Relaxed structures from a DFT study of the reaction MoF6 → MoF5* + F* (dissociative adsorption) on bare Al(111)

They can include metastable forms and reference structures, such as a clean host or a free molecule. Learned potentials proposed many of the starting structures, and made any amorphous part.

A slab (Al64F6Mo), relaxed in r2SCAN+rVV10 with the first 32 atoms held:
71
Lattice="11.281 0 0 -5.6405 9.7696 0 0 0 25" pbc="T T F"
Al 0 1.628 6
Al 2.82 1.628 6
Al 5.64 1.628 6
Al 8.461 1.628 6
Al -1.41 4.071 6
Al 1.41 4.071 6
Al 4.23 4.071 6
Al 7.051 4.071 6
Al -2.82 6.513 6
Al 0 6.513 6
Al 2.82 6.513 6
Al 5.64 6.513 6
Al -4.23 8.956 6
Al -1.41 8.956 6
Al 1.41 8.956 6
Al 4.23 8.956 6
Al 1.41 0.814 8.303
Al 4.23 0.814 8.303
Al 7.051 0.814 8.303
Al 9.871 0.814 8.303
Al 0 3.257 8.303
Al 2.82 3.257 8.303
Al 5.64 3.257 8.303
Al 8.461 3.257 8.303
Al -1.41 5.699 8.303
Al 1.41 5.699 8.303
Al 4.23 5.699 8.303
Al 7.051 5.699 8.303
Al -2.82 8.141 8.303
Al 0 8.141 8.303
Al 2.82 8.141 8.303
Al 5.64 8.141 8.303
Al 4.32 2.487 10.501
Al 8.439 4.894 10.536
Al 2.812 9.738 10.549
Al 11.269 0.014 10.608
Al -1.347 2.431 10.565
Al 7.079 2.415 10.598
Al 2.831 4.834 10.611
Al 0.007 4.858 10.583
Al 5.611 4.891 10.574
Al -1.413 7.327 10.603
Al 1.394 7.282 10.579
Al 4.21 7.299 10.582
Al 7.03 7.32 10.573
Al -2.821 9.701 10.591
Al -0.036 9.76 10.629
Al 1.398 2.414 10.65
Al 3.103 1.618 12.62
Al 8.655 1.606 12.806
Al -1.549 4.148 12.774
Al 7.003 4.155 12.805
Al 1.424 8.858 12.834
Al 1.365 4.032 12.932
Al 2.802 6.425 12.908
Al -0.037 6.485 12.898
Al 5.582 6.503 12.898
Al -2.868 6.602 12.885
Al 4.21 8.918 12.876
Al -4.319 8.961 12.911
Al 5.884 1.607 13.046
Al 4.251 4.008 13.38
Al -1.387 8.98 13.404
Al 1.287 1.357 14.401
F 0.734 3.066 14.454
F 6.151 1.736 14.831
Mo 4.072 1.538 15.03
F 4.132 3.706 15.13
F -1.453 9.164 15.175
F 2.083 1.291 15.917
F 4.493 1.572 16.864

A slab (Al64F6Mo, net moment 2.7 μB), relaxed in r2SCAN+rVV10 with the first 32 atoms held:
71
Lattice="11.281 0 0 -5.6405 9.7696 0 0 0 25" pbc="T T F"
Al 0 1.628 6
Al 2.82 1.628 6
Al 5.64 1.628 6
Al 8.461 1.628 6
Al -1.41 4.071 6
Al 1.41 4.071 6
Al 4.23 4.071 6
Al 7.051 4.071 6
Al -2.82 6.513 6
Al 0 6.513 6
Al 2.82 6.513 6
Al 5.64 6.513 6
Al -4.23 8.956 6
Al -1.41 8.956 6
Al 1.41 8.956 6
Al 4.23 8.956 6
Al 1.41 0.814 8.303
Al 4.23 0.814 8.303
Al 7.051 0.814 8.303
Al 9.871 0.814 8.303
Al 0 3.257 8.303
Al 2.82 3.257 8.303
Al 5.64 3.257 8.303
Al 8.461 3.257 8.303
Al -1.41 5.699 8.303
Al 1.41 5.699 8.303
Al 4.23 5.699 8.303
Al 7.051 5.699 8.303
Al -2.82 8.141 8.303
Al 0 8.141 8.303
Al 2.82 8.141 8.303
Al 5.64 8.141 8.303
Al 8.43 4.899 10.524
Al 7.044 7.305 10.542
Al -2.779 9.711 10.536
Al 0.005 0.027 10.61
Al 8.492 -0.001 10.605
Al -1.373 2.436 10.589
Al 1.373 2.435 10.597
Al 7.066 2.422 10.599
Al 4.3 2.481 10.56
Al -0.002 4.873 10.582
Al 2.829 4.864 10.594
Al 5.598 4.898 10.579
Al -1.394 7.334 10.601
Al 1.419 7.311 10.594
Al 4.225 7.346 10.609
Al -0.008 9.768 10.651
Al 2.939 1.559 12.617
Al 6.933 4.12 12.827
Al -1.589 4.158 12.761
Al -4.189 8.875 12.782
Al 8.614 1.656 12.882
Al 1.368 4.05 12.876
Al -2.874 6.519 12.853
Al -0.01 6.48 12.886
Al 2.815 6.505 12.916
Al 5.571 6.526 12.903
Al 1.48 8.918 12.882
Al 4.385 9.103 13.04
Al 5.798 1.616 13.074
Al 4.158 4.051 13.295
Al -1.389 8.875 13.27
Al 0.727 1.263 14.175
F 0.583 3.075 14.302
F 5.807 1.614 14.902
F 3.886 3.605 15.035
F -1.599 9.151 15.057
Mo 3.762 1.468 15.162
F 1.665 1.177 15.659
F 3.983 1.561 17.048
